Relaxed structures: Pnma ThSe2(001) on R-3c ZnCO3(10-14)

1 cell of ThSe2(001) on 1 of ZnCO3(10-14), with [010] along [1-210]; the film is strained by +4.9% and −4.2% in the plane and −0.1% along its normal. The learned potential PET-MAD placed the film on the substrate, for up to three pairs of terminations. DFT then relaxed up to 6 Å on each side of the interface, with the rest of the substrate held and the rest of the film rigid, and the same atoms of each slab alone.

The interface (14 C, 42 O, 20 Se, 10 Th and 14 Zn atoms), relaxed in r2SCAN+rVV10:
100
Lattice="4.6472 0 0 0 7.2952 0 0 0 56" pbc="T T F"
O 3.051 1.398 7.464
O 1.591 5.046 7.465
O 1.088 2.249 8.084
C 2.387 2.235 8.13
C 2.257 5.883 8.13
O 3.556 5.897 8.082
Zn 4.599 0.435 8.297
Zn 0.043 4.083 8.297
O 2.987 3.118 8.895
O 1.656 6.766 8.895
O 3.984 0.772 10.223
O 0.662 4.419 10.222
O 1.275 1.609 10.912
C 4.639 1.608 10.946
Zn 2.344 3.419 10.904
C 0.007 5.255 10.945
O 3.372 5.256 10.911
Zn 2.301 7.067 10.905
O 4.005 2.437 11.69
O 0.641 6.084 11.69
O 2.968 0.103 12.904
O 1.679 3.751 12.904
O 1.034 0.925 13.661
C 2.324 0.925 13.661
Zn 0 2.749 13.661
C 2.324 4.572 13.661
O 3.613 4.572 13.661
Zn 0 6.396 13.661
O 2.968 1.746 14.417
O 1.679 5.394 14.417
O 0.645 3.064 15.631
O 4.003 6.711 15.631
C 0 0.238 16.387
O 1.29 0.238 16.387
Zn 2.324 2.062 16.387
C 0 3.885 16.387
O 3.358 3.885 16.387
Zn 2.324 5.709 16.387
O 4.003 1.059 17.144
O 0.645 4.707 17.144
O 1.679 2.377 18.357
O 2.968 6.024 18.357
Zn 0 1.374 19.114
C 2.324 3.198 19.114
O 3.613 3.198 19.114
Zn 0 5.022 19.114
O 1.034 6.846 19.114
C 2.324 6.846 19.114
O 2.968 0.372 19.87
O 1.679 4.02 19.87
O 0.649 1.663 21.07
O 4.006 5.381 21.108
C 0.009 2.501 21.798
O 3.372 2.506 21.835
Zn 2.341 4.36 21.814
Zn 2.341 0.669 21.88
C 0.007 6.178 21.888
O 1.292 6.165 21.881
O 0.661 3.347 22.51
O 4.026 6.981 22.663
O 2.986 4.649 23.8
O 1.716 0.954 23.867
Zn 4.645 3.624 24.417
C 2.291 1.901 24.559
O 3.589 1.878 24.628
C 2.362 5.4 24.634
Zn 0.047 0.109 24.696
O 1.088 5.447 24.664
O 1.629 2.792 25.138
O 3.064 6.107 25.464
Se 0.638 0.53 27.145
Se 3.027 3.261 27.89
Th 2.97 6.145 27.899
Se 0.658 5.319 29.448
Th 0.677 2.467 29.639
Se 2.987 0.562 30.286
Se 2.969 4.199 31.752
Th 0.647 6.157 32.236
Se 0.649 1.785 32.601
Se 2.97 6.958 33.915
Th 2.972 2.585 34.287
Se 0.647 4.554 34.781
Se 0.648 0.908 36.271
Th 2.974 6.231 36.768
Se 2.971 3.311 37.139
Se 0.651 5.433 38.452
Th 0.647 2.505 38.817
Se 2.972 0.537 39.317
Se 2.971 4.185 40.809
Th 0.647 6.157 41.307
Se 0.649 1.785 41.672
Se 2.97 6.958 42.986
Th 2.972 2.585 43.359
Se 0.647 4.54 43.847
Se 0.639 0.86 45.285
Th 2.959 6.288 46.019
Se 2.962 3.434 46.123
Th 0.634 2.518 47.606
Se 0.639 5.48 47.79
Se 2.959 0.994 48.542

The slab of R-3c ZnCO3(10-14) alone (14 C, 42 O and 14 Zn atoms), relaxed in r2SCAN+rVV10:
70
Lattice="4.6472 0 0 0 7.2952 0 0 0 32" pbc="T T F"
O 3.051 1.398 7.078
O 1.591 5.046 7.079
O 1.088 2.249 7.698
C 2.387 2.235 7.744
C 2.257 5.883 7.744
O 3.556 5.897 7.696
Zn 4.599 0.435 7.911
Zn 0.043 4.083 7.912
O 2.987 3.118 8.509
O 1.656 6.766 8.508
O 3.984 0.772 9.837
O 0.662 4.419 9.836
O 1.275 1.609 10.526
Zn 2.344 3.419 10.518
O 3.372 5.256 10.525
Zn 2.301 7.067 10.518
C 4.639 1.608 10.56
C 0.007 5.255 10.559
O 4.005 2.437 11.304
O 0.641 6.084 11.304
O 2.968 0.103 12.518
O 1.679 3.751 12.518
O 1.034 0.925 13.275
C 2.324 0.925 13.275
Zn 0 2.749 13.275
C 2.324 4.572 13.275
O 3.613 4.572 13.275
Zn 0 6.396 13.275
O 2.968 1.746 14.031
O 1.679 5.394 14.031
O 0.645 3.064 15.245
O 4.003 6.711 15.245
C 0 0.238 16.001
O 1.29 0.238 16.001
Zn 2.324 2.062 16.001
C 0 3.885 16.001
O 3.358 3.885 16.001
Zn 2.324 5.709 16.001
O 4.003 1.059 16.758
O 0.645 4.707 16.758
O 1.679 2.377 17.971
O 2.968 6.024 17.971
Zn 0 1.374 18.728
C 2.324 3.198 18.728
O 3.613 3.198 18.728
Zn 0 5.022 18.728
O 1.034 6.846 18.728
C 2.324 6.846 18.728
O 2.968 0.372 19.484
O 1.679 4.02 19.484
O 0.641 1.683 20.692
O 4.006 5.331 20.692
C 0.007 2.514 21.435
C 4.641 6.161 21.435
Zn 2.302 0.706 21.483
O 3.371 2.514 21.468
Zn 2.346 4.353 21.483
O 1.277 6.161 21.468
O 0.663 3.348 22.16
O 3.985 6.996 22.16
O 1.657 0.999 23.483
O 2.991 4.647 23.483
Zn 4.605 0.021 24.075
Zn 0.043 3.669 24.075
C 2.257 1.879 24.253
O 3.558 1.863 24.299
O 1.09 5.51 24.299
C 2.391 5.526 24.253
O 1.593 2.719 24.915
O 3.055 6.367 24.915

The strained slab of Pnma ThSe2(001) alone (20 Se and 10 Th atoms), relaxed in r2SCAN+rVV10:
30
Lattice="4.6472 0 0 0 7.2952 0 0 0 34.56" pbc="T T F"
Se 0.629 0.532 6.599
Se 2.952 3.342 7.333
Th 2.953 6.26 7.46
Se 0.63 5.349 8.949
Th 0.627 2.491 9.065
Se 2.952 0.607 9.796
Se 2.956 4.233 11.239
Th 0.631 6.187 11.726
Se 0.633 1.815 12.091
Se 2.954 6.988 13.405
Th 2.956 2.615 13.777
Se 0.631 4.584 14.27
Se 0.632 0.938 15.761
Th 2.958 6.261 16.257
Se 2.955 3.341 16.629
Se 0.635 5.462 17.942
Th 0.631 2.535 18.307
Se 2.956 0.567 18.807
Se 2.955 4.215 20.299
Th 0.631 6.187 20.797
Se 0.633 1.815 21.162
Se 2.954 6.988 22.476
Th 2.956 2.615 22.848
Se 0.631 4.57 23.336
Se 0.623 0.89 24.775
Th 2.943 6.318 25.509
Se 2.946 3.464 25.612
Th 0.618 2.548 27.096
Se 0.623 5.509 27.28
Se 2.943 1.024 28.032
